Relaxed structures from a DFT study of Ge on Al's site next to interstitial H in Al2O3 (R-3c)

They can include metastable forms, forms that only their symmetry keeps from distorting, and reference structures, such as a clean host or a free molecule. Many lattices were held, and may come from another functional. Learned potentials proposed many of the starting structures, and made any amorphous part.

A supercell with the defect (75 Al, 1 Ge, 1 H and 114 O atoms, charge -1, net moment 1 μB), relaxed in HSE06:
191
Lattice="4.7596 10.9917 -4.3321 7.1393 -9.6178 -4.3321 -11.8989 -1.374 -4.3321" pbc="T T T"
Al 0.012 -0.01 -11.076
Al 0.008 -2.746 -10.586
Al -2.372 1.369 -10.588
Al 2.377 1.366 -10.586
O -3.099 -5.386 -9.745
O -0.927 -4.118 -9.738
O -3.109 -2.861 -9.745
O 1.652 -2.86 -9.73
O -0.728 -1.265 -9.739
O 4.03 -1.261 -9.73
O -3.293 -0.002 -9.742
O 1.456 -0.001 -9.731
O 6.213 0.003 -9.738
O -0.731 1.258 -9.738
O 4.027 1.262 -9.739
O -3.103 2.848 -9.739
O 1.655 2.861 -9.738
O -0.916 4.113 -9.747
O -3.093 5.36 -9.726
Al -4.737 -5.516 -8.902
Al 0.001 -5.493 -8.906
Al -2.373 -1.38 -8.905
Al 2.379 -1.374 -8.885
Al 7.136 -1.374 -8.906
Al -4.755 2.746 -8.903
Al 0.001 2.746 -8.906
Al 4.75 2.745 -8.905
Al -2.374 6.87 -8.884
Al -4.76 8.244 -8.553
Al -4.762 -8.249 -8.415
Al -2.379 -4.124 -8.422
Al 2.377 -4.121 -8.422
Al -4.729 0.011 -8.419
Al 0.001 0.002 -8.422
Al 4.76 -0.002 -8.422
Al 9.518 -0.002 -8.421
Al -2.378 4.123 -8.421
Al 2.376 4.122 -8.421
O -6.414 -8.36 -7.578
O -1.649 -8.348 -7.573
O -4.02 -6.763 -7.581
O 0.723 -6.759 -7.577
O -6.187 -5.522 -7.585
O -1.462 -5.499 -7.578
O 3.299 -5.498 -7.58
O -4.027 -4.235 -7.578
O 0.718 -4.243 -7.587
O 5.492 -4.233 -7.587
O -6.418 -2.638 -7.581
O -1.653 -2.64 -7.587
O 3.106 -2.637 -7.571
O 7.872 -2.638 -7.578
O -3.83 -1.381 -7.581
O 0.922 -1.371 -7.571
O 5.694 -1.378 -7.587
O 10.433 -1.376 -7.573
O -6.34 -0.083 -7.573
O -1.652 -0.109 -7.58
O 3.111 -0.113 -7.57
O 7.871 -0.115 -7.577
O -4.016 1.498 -7.581
O 0.725 1.499 -7.587
O 5.491 1.485 -7.58
O 10.25 1.484 -7.576
O -6.212 2.747 -7.578
O 8.064 2.729 -7.581
O -1.457 2.753 -7.576
O 3.299 2.751 -7.587
O -4.032 4.014 -7.576
O 0.727 4.016 -7.578
O 5.478 4.007 -7.581
O -1.646 5.601 -7.574
O 3.105 5.605 -7.578
O -3.827 6.873 -7.567
O 0.912 6.863 -7.581
O -6.414 8.121 -7.567
O -4.04 9.738 -7.567
O -3.849 -9.589 -7.537
O -6.431 5.584 -7.537
O -1.621 8.127 -7.537
Al -0.004 -2.75 -6.752
Al 4.763 -2.749 -6.752
Al 2.379 1.378 -6.752
Al -7.151 -6.878 -6.738
Al -2.38 -6.875 -6.734
Al 2.373 -6.869 -6.736
Al -4.767 -2.75 -6.732
Al 9.523 -2.744 -6.734
Al -7.128 1.369 -6.738
Al -2.376 1.379 -6.736
Al 7.141 1.368 -6.736
Al -4.758 5.512 -6.744
Al -0.006 5.498 -6.734
Al 4.76 5.503 -6.732
Al -2.395 9.612 -6.744
Al 2.371 -9.622 -6.256
Al -4.763 -5.503 -6.257
Al -0.008 -5.499 -6.261
Al 4.765 -5.506 -6.264
Al -2.392 -1.374 -6.264
Al 7.145 -1.379 -6.261
Al -9.512 2.749 -6.257
Al -4.76 2.758 -6.256
Al 0 2.756 -6.26
Al 4.765 2.758 -6.264
Al -2.387 6.876 -6.254
Al 2.374 6.876 -6.257
Al -7.145 -1.372 -6.211
Al 2.379 -1.374 -6.207
Al 7.143 6.873 -6.211
O 4.017 -9.729 -5.407
O 1.644 -8.139 -5.41
O 6.399 -8.122 -5.409
O -0.925 -6.869 -5.413
O 3.834 -6.88 -5.422
O -3.116 -5.615 -5.413
O 1.643 -5.627 -5.417
O 6.414 -5.612 -5.415
O -5.481 -4.017 -5.41
O -0.762 -4.026 -5.417
O 4.045 -4.026 -5.44
O 1.421 -2.822 -5.449
O 6.246 -2.768 -5.417
O -3.308 -2.749 -5.415
O -5.474 -1.481 -5.409
O -0.75 -1.49 -5.44
O 4.113 -1.479 -5.449
O -7.856 0.138 -5.394
O -3.117 0.119 -5.422
O 6.431 0.115 -5.418
O 1.604 0.18 -5.449
O -10.44 1.384 -5.41
O -5.675 1.385 -5.407
O -0.936 1.39 -5.418
O 3.843 1.395 -5.439
O -7.864 2.647 -5.415
O -3.112 2.646 -5.41
O 6.42 2.639 -5.422
O 1.654 2.672 -5.417
O -5.484 4.235 -5.406
O -0.728 4.235 -5.413
O 4.032 4.239 -5.415
O -3.301 5.499 -5.407
O 1.454 5.506 -5.413
O 6.213 5.481 -5.409
O -0.731 6.753 -5.406
O 4.02 6.755 -5.41
O 1.639 8.355 -5.415
O 3.808 9.616 -5.394
O -7.963 -2.715 -5.311
O -10.326 -1.416 -5.311
O 6.389 8.254 -5.312
Al 4.755 -8.247 -4.57
Al 2.395 -4.174 -4.569
Al -2.41 -4.132 -4.57
Al -9.523 0.006 -4.552
Al -4.761 0.005 -4.57
Al -0.054 0.012 -4.569
Al 4.796 0.04 -4.569
Al -2.379 4.131 -4.573
Al 2.385 4.152 -4.57
Al 4.756 8.238 -4.552
H 2.379 -1.374 -4.364
Al 2.373 -6.902 -4.087
Al -0.059 -2.787 -4.119
Al 4.822 -2.779 -4.119
Al -4.764 -2.743 -4.083
Al -7.141 1.375 -4.089
Al -2.406 1.396 -4.087
Al 2.374 1.445 -4.119
Al 0 5.499 -4.089
Al 4.764 5.497 -4.083
O -1.69 -2.873 -3.253
O 3.116 2.899 -3.253
O 3.097 -5.46 -3.242
O 0.923 -4.115 -3.249
O 3.242 -3.087 -3.241
O -4.034 -1.257 -3.245
O 0.464 -1.265 -3.241
O -6.22 -0.002 -3.244
O -1.519 0.047 -3.241
O 3.431 0.23 -3.241
O -4.049 1.27 -3.249
O 0.734 1.258 -3.249
O -1.65 2.87 -3.249
O 0.921 4.126 -3.246
O 3.107 5.396 -3.249
Ge 2.379 -1.374 -2.88
Al -2.382 -1.361 -2.406
Al 0.005 2.743 -2.4
Al 0 -0.005 -1.879
